Relaxed surfaces of PbCaSr2Se4 (P4/mmm)

Miller indices refer to the conventional cell with roughly a = 6.1 Å, c = 6.2 Å. A slab's termination, or an adsorbate's site, needn't be the most stable one. Unless it was free, the lattice is the bulk crystal's, which may come from another functional.

A (100) slab (3 Ca, 3 Pb, 12 Se and 6 Sr atoms), relaxed in r2SCAN+rVV10 with the first 8 atoms held:
24
Lattice="6.1494 0 0 0 6.1434 0 0 0 30.7586" pbc="T T F"
Pb 0 0 13.843
Se 3.075 0 13.843
Se 0 3.072 13.843
Sr 3.075 3.072 13.843
Se 0 0 16.915
Sr 3.075 0 16.915
Ca 0 3.072 16.915
Se 3.075 3.072 16.915
Se 3.075 0 7.644
Sr 3.075 3.072 7.711
Se 0 3.072 7.844
Pb 0 0 7.85
Se 0 0 10.745
Sr 3.075 0 10.713
Ca 0 3.072 10.761
Se 3.075 3.072 10.782
Se 3.075 0 20.027
Se 0 3.072 19.96
Sr 3.075 3.072 19.999
Pb 0 0 20.054
Ca 0 3.072 22.863
Se 0 0 23.108
Sr 3.075 0 23.062
Se 3.075 3.072 23.112

A (110) slab (3 Ca, 3 Pb, 12 Se and 6 Sr atoms), relaxed in r2SCAN+rVV10:
24
Lattice="6.1494 0 0 0 8.6881 0 0 0 28.4322" pbc="T T F"
Se 0 1.968 7.812
Sr 3.075 2.096 7.874
Pb 0 4.118 9.768
Se 3.075 4.318 9.78
Se 3.075 0.017 9.919
Ca 0 0.162 10.092
Se 0 2.355 12.031
Sr 3.075 6.507 11.958
Sr 3.075 2.222 12.062
Se 0 6.597 12.073
Se 3.075 4.405 14.216
Ca 0 4.483 14.216
Pb 0 8.592 14.216
Se 3.075 8.68 14.216
Sr 3.075 2.222 16.37
Se 0 2.355 16.402
Se 0 6.597 16.359
Sr 3.075 6.507 16.475
Ca 0 0.162 18.341
Se 3.075 0.017 18.514
Pb 0 4.118 18.664
Se 3.075 4.318 18.653
Se 0 1.968 20.62
Sr 3.075 2.096 20.558

A (001) slab (3 Ca, 3 Pb, 12 Se and 6 Sr atoms), relaxed in r2SCAN+rVV10 with the first 8 atoms held:
24
Lattice="6.1434 0 0 0 6.1434 0 0 0 30.7734" pbc="T T F"
Pb 0 0 13.849
Se 3.072 0 13.849
Se 0 3.072 13.849
Ca 3.072 3.072 13.849
Se 0 0 16.924
Sr 3.072 0 16.924
Sr 0 3.072 16.924
Se 3.072 3.072 16.924
Se 3.072 0 7.697
Se 0 3.072 7.697
Pb 0 0 7.796
Ca 3.072 3.072 7.859
Se 0 0 10.729
Sr 3.072 0 10.742
Sr 0 3.072 10.742
Se 3.072 3.072 10.84
Se 3.072 0 20.003
Se 0 3.072 20.003
Ca 3.072 3.072 19.974
Pb 0 0 20.066
Sr 3.072 0 23.008
Sr 0 3.072 23.008
Se 3.072 3.072 22.968
Se 0 0 23.198

A (201) slab (4 Ca, 4 Pb, 16 Se and 8 Sr atoms), relaxed in r2SCAN+rVV10 with the first 16 atoms held:
32
Lattice="6.1434 0 0 0 13.7478 0 0 0 27.7658" pbc="T T F"
Sr 0 1.378 11.822
Se 3.072 1.378 11.822
Se 0 8.252 11.822
Sr 3.072 8.252 11.822
Se 0 4.129 13.196
Ca 3.072 4.129 13.196
Pb 0 11.002 13.196
Se 3.072 11.002 13.196
Se 0 0.005 14.57
Sr 3.072 0.005 14.57
Sr 0 6.879 14.57
Se 3.072 6.879 14.57
Pb 0 2.756 15.944
Se 3.072 2.756 15.944
Se 0 9.63 15.944
Ca 3.072 9.63 15.944
Se 3.072 13.707 7.918
Pb 0 0.066 8.006
Se 0 2.75 9.046
Sr 3.072 2.742 9.046
Se 0 12.369 10.448
Ca 3.072 12.591 10.486
Se 3.072 5.448 10.608
Pb 0 5.481 10.648
Sr 0 12.333 17.24
Sr 3.072 5.365 17.368
Se 0 5.506 17.397
Se 3.072 12.275 17.36
Ca 3.072 1.338 18.486
Se 0 1.264 18.617
Sr 0 3.9 19.913
Se 3.072 3.817 20.012
